Relaxed structures: Zn0.375Cd0.625Se/Cd0.875Mg0.125S on Zn0.625Cd0.375Se(001)

Each layer is strained to the substrate's lattice, and an alloy is one quasirandom cell.

Bulk Cd0.875Mg0.125S, strained in its (001) plane (14 Cd, 2 Mg and 16 S atoms), relaxed in r2SCAN+rVV10:
32
Lattice="8.235 0 0 0 8.235 0 0 0 11.7055" pbc="T T T"
Mg 4.118 4.124 0.74
Cd 8.223 4.136 0.723
Cd 4.126 8.21 0.692
Cd 8.229 8.219 0.708
S 2.105 4.124 2.132
S 6.118 4.119 2.147
S 2.062 8.23 2.171
S 6.175 8.233 2.188
Cd 2.06 2.07 3.636
Cd 6.172 2.07 3.642
Cd 2.058 6.166 3.642
Cd 6.171 6.165 3.644
S 4.118 2.06 5.127
S 8.233 2.06 5.121
S 4.115 6.179 5.12
S 8.233 6.176 5.115
Cd 4.13 4.123 6.597
Cd 8.222 4.121 6.599
Cd 4.128 8.234 6.6
Cd 8.223 8.233 6.608
S 2.06 4.118 8.052
S 6.175 4.178 8.096
S 2.064 8.232 8.07
S 6.169 8.187 8.112
Cd 2.076 2.065 9.533
Cd 6.155 2.072 9.518
Cd 2.087 6.167 9.547
Mg 6.174 6.175 9.51
S 8.18 6.175 10.914
S 4.118 2.118 11.035
S 8.23 2.063 10.972
S 4.193 6.1 10.975

A superlattice of the two layers (36 Cd, 3 Mg, 24 S, 24 Se and 9 Zn atoms), relaxed in r2SCAN:
96
Lattice="8.235 0 0 0 8.235 0 0 0 35.831" pbc="T T T"
Cd 4.117 0.048 0.835
Zn 0.007 0.072 0.766
Cd 0.004 4.091 0.809
Cd 4.115 4.071 0.836
Se 1.929 0.129 2.294
Se 6.311 0.129 2.287
Se 2.051 4.009 2.447
Se 6.184 4.008 2.44
Cd 2.009 6.235 3.826
Cd 6.226 6.235 3.819
Zn 2.018 2.021 3.861
Zn 6.217 2.021 3.856
Se 4.118 1.934 5.177
Se 8.233 2.055 5.308
Se 4.119 6.281 5.365
Se 8.232 6.173 5.495
Zn 4.115 0.038 6.742
Zn 8.231 0.039 6.751
Cd 4.117 4.055 6.761
Zn 8.232 4.072 6.761
Se 2.055 0.021 8.098
Se 6.174 0.021 8.099
Se 1.936 4.116 8.24
Se 6.296 4.116 8.241
Cd 1.998 2.015 9.802
Cd 6.232 2.016 9.802
Cd 2 6.239 9.804
Cd 6.229 6.239 9.805
Se 4.115 2.053 11.325
Se 4.114 6.183 11.37
Se 8.232 1.929 11.498
Se 8.232 6.32 11.541
Cd 4.114 0.026 12.982
Zn 8.229 0.036 13.044
Cd 4.116 4.092 12.959
Cd 8.232 4.104 12.967
Se 1.968 0.1 14.509
Se 6.259 0.099 14.513
Se 2.062 4.012 14.584
Se 6.168 4.013 14.587
Zn 2.054 2.038 16.025
Zn 6.172 2.038 16.027
Cd 2.061 6.195 16.037
Cd 6.17 6.195 16.042
Se 8.232 2.048 17.391
Se 4.112 2.084 17.407
Se 0.001 6.175 17.64
Se 4.113 6.115 17.659
Cd 0.004 0.073 19.139
Cd 4.112 0.059 19.103
Cd 0.002 4.032 19.135
Mg 4.112 4.033 19.106
S 2.125 4.062 20.541
S 6.107 4.065 20.526
S 2.066 0.031 20.607
S 6.168 0.026 20.593
Cd 2.064 6.148 22.007
Cd 6.169 6.147 21.996
Cd 2.067 2.066 22.115
Cd 6.17 2.065 22.089
S 4.121 6.168 23.499
S 8.23 6.165 23.487
S 4.13 2.054 23.583
S 8.225 2.055 23.568
Cd 4.136 4.139 25.015
Cd 8.218 4.137 25.016
Cd 4.135 8.201 25.015
Cd 8.219 8.202 25.02
S 2.062 4.118 26.462
S 6.175 4.184 26.519
S 2.066 8.224 26.482
S 6.17 8.169 26.537
Cd 2.083 2.063 27.943
Cd 6.155 2.068 27.928
Mg 6.16 6.167 27.94
Cd 2.085 6.161 27.959
S 8.175 6.166 29.312
S 8.234 2.066 29.383
S 4.188 6.096 29.39
S 4.122 2.132 29.46
Cd 8.225 4.142 30.838
Cd 4.131 8.209 30.804
Cd 8.227 8.209 30.804
Mg 4.127 4.14 30.87
S 6.135 4.15 32.285
S 2.099 4.158 32.259
S 2.057 8.204 32.262
S 6.183 8.212 32.29
Cd 2.039 2.058 33.689
Cd 6.199 2.059 33.72
Cd 2.036 6.188 33.799
Cd 6.201 6.187 33.812
S 4.11 2.065 35.138
S 0.011 1.968 35.221
S 4.115 6.173 35.256
S 0.005 6.302 35.342
